Relaxed structures: amorphous Si50K29Na21 oxide

A learned potential made each cell by melting and quenching, and DFT then relaxed it at 0 K.

A cell of the glass, with its volume free (K12Na10O55Si22), relaxed in r2SCAN+rVV10:
99
Lattice="11.5875 0 0 0 11.5875 0 0 0 11.5875" pbc="T T T"
Na 0.653 2.742 0.012
Si 10.493 9.792 0.063
Si 4.433 5.599 0.273
K 4.413 11.296 0.35
Si 8.293 0.101 0.405
O 0.471 10.176 0.367
Si 3.571 2.751 0.555
O 0.802 5.042 0.638
Si 1.592 9 0.62
K 8.221 6.508 0.71
O 0.739 7.616 0.738
O 5.837 5.749 0.963
O 7.547 10.366 1.071
O 4.761 2.122 1.406
O 3.215 5.915 1.386
O 9.802 9.115 1.387
O 8.761 1.114 1.582
O 2.426 3.378 1.659
Si 1.972 4.944 1.858
K 6.861 3.516 1.952
O 2.39 9.269 1.954
Si 8.418 9.524 2.248
O 7.733 8.241 2.826
O 10.977 0.59 3.039
Si 9.339 0.704 3.081
O 4.223 10.773 3.054
O 1.413 5.326 3.274
K 4.944 7.151 3.274
O 8.768 10.742 3.306
K 6.182 0.588 3.378
Si 2.924 9.949 3.411
K 3.221 1.703 3.454
K 0.471 7.811 3.68
O 1.68 11.053 3.71
O 8.79 1.804 4.053
Si 0.432 0.282 4.263
O 6.7 4.741 4.285
Na 7.934 6.649 4.457
O 2.921 8.777 4.482
O 0.858 1.775 4.85
K 11.108 4.522 4.906
O 4.703 3.133 5.188
Na 2.536 5.445 5.278
Si 5.673 4.502 5.475
O 11.212 11.185 5.466
Na 10.25 1.882 5.763
Na 7.546 2.198 5.8
O 4.752 5.747 5.877
O 9.56 6.473 5.872
O 5.586 0.814 6.097
O 2.996 1.331 6.227
O 0.635 6.616 6.24
O 10.757 8.811 6.16
Si 4.514 1.959 6.339
Si 1.596 2.2 6.308
O 1.809 3.744 6.465
Si 10.769 7.223 6.585
Na 2.247 8.16 6.574
Na 7.114 10.95 6.731
O 8.796 0.751 6.792
O 6.543 3.872 6.81
Si 11.417 10.174 6.77
O 10.44 3.543 7.331
O 1.317 10.066 7.272
K 3.812 10.552 7.392
O 0.649 1.588 7.495
O 4.509 2.675 7.835
Na 0.688 5.172 8.021
O 10.451 10.671 8.001
K 8.528 5.181 8.051
Na 4.853 6.22 8.065
Si 9.385 0.305 8.182
Si 5.947 3.376 8.301
O 10.609 7.165 8.257
Si 11.184 2.609 8.388
O 3.435 7.943 8.522
O 6.824 2.089 8.83
O 8.069 11.302 8.992
O 10.171 1.462 9.054
O 5.897 4.637 9.212
Na 2.791 3.16 9.332
O 5.488 11.285 9.386
Si 6.775 0.608 9.517
O 0.478 3.341 9.497
K 1.156 11.449 9.546
Si 9.943 7.472 9.701
O 8.379 7.362 9.799
Si 2.965 7.56 9.974
O 1.64 6.551 10.088
K 6.289 8.74 10.204
O 10.544 8.86 10.346
O 10.641 6.31 10.708
O 4.202 6.769 10.704
O 2.577 8.896 10.907
O 7.219 0.87 11.099
O 2.75 1.768 11.174
O 3.975 4.124 11.276
Si 0.555 6.343 11.303
O 9.677 11.153 11.311

A cell of the glass, with its volume free (K13Na9O55Si22), relaxed in r2SCAN+rVV10:
99
Lattice="11.6942 0 0 0 11.6942 0 0 0 11.6942" pbc="T T T"
O 2.78 8.859 0.115
O 7.599 8.144 0.296
Si 4.243 9.536 0.362
O 11.378 0.258 0.576
O 10.642 3.86 0.719
O 0.323 9.442 0.72
K 1.253 2.531 0.754
Si 6.289 7.484 0.901
Na 4.742 4.856 0.973
O 10.795 6.543 1.037
O 3.924 10.982 1.066
O 5.168 8.663 1.342
O 5.447 2.773 1.617
Si 11.074 5.098 1.622
Na 1.093 7.503 1.633
Si 0.023 10.766 1.683
O 1.114 5.088 1.81
O 6.344 6.336 1.993
K 7.778 4.158 2.243
O 3.21 1.421 2.269
O 1.509 11.176 2.308
Si 3.079 11.504 2.358
Si 4.324 2.571 2.703
O 3.385 3.955 2.741
O 10.661 10.557 2.813
K 9.629 8.03 2.872
Si 1.987 4.672 3.131
O 10.518 4.937 3.197
O 0.585 7.959 3.737
O 3.766 10.883 3.681
O 1.011 3.659 3.944
O 2.404 6.001 3.953
O 4.79 2.092 4.18
K 5.154 6.222 4.332
K 6.431 11.679 4.272
O 3.181 8.384 4.394
O 6.537 4.05 4.473
Si 11.216 4.175 4.485
Si 1.837 7.453 4.534
Na 11.508 9.804 4.751
K 0.538 1.013 4.957
Si 3.288 9.929 4.952
O 10.377 3.026 5.137
Si 5.661 3.001 5.287
O 11.567 5.353 5.586
O 1.972 10.433 5.648
Na 8.351 3.674 5.664
O 4.722 9.871 5.794
O 4.485 3.82 6.133
O 9.94 8.999 6.139
O 7.307 9.797 6.107
O 6.529 2.017 6.219
O 1.579 7.256 6.158
O 2.186 2.29 6.432
O 6.039 7.551 6.557
Si 0.948 5.838 6.739
Si 5.877 9.187 6.66
Na 10.014 6.726 6.773
Si 3.082 3.482 6.894
O 2.229 4.882 6.902
O 7.985 5.59 6.964
Si 8.689 9.426 6.986
O 11.015 0.242 7.408
Si 7.204 6.835 7.514
K 11.449 2.816 7.71
K 0.516 9.517 7.742
Na 6.772 0.417 7.816
O 8.226 8.09 7.904
K 2.243 0.43 8.093
O 0.148 6.088 8.074
O 8.754 10.633 8.078
O 5.791 9.584 8.225
K 7.166 3.378 8.415
Si 9.858 0.154 8.498
O 3.522 3.3 8.505
Na 2.454 7.562 8.597
O 3.172 9.631 8.691
O 8.993 1.462 8.889
O 4.79 0.179 8.985
O 6.478 6.557 8.957
Si 4.534 10.309 9.107
O 3.803 5.909 9.336
Si 3.741 4.257 9.769
Si 5.343 6.027 9.941
O 10.497 11.144 9.906
Na 7.123 9.006 9.989
O 0.343 1.646 10.123
O 0.835 8.202 10.13
O 5.417 4.372 10.153
K 0.67 5.538 10.533
O 1.382 10.876 10.547
Si 0.068 0.186 10.655
O 5.011 9.828 10.659
Na 9.957 2.347 10.934
K 9.973 8.201 10.962
O 2.933 3.956 11.072
Si 1.36 9.321 11.098
K 4.586 1.455 11.197
O 5.367 6.798 11.32
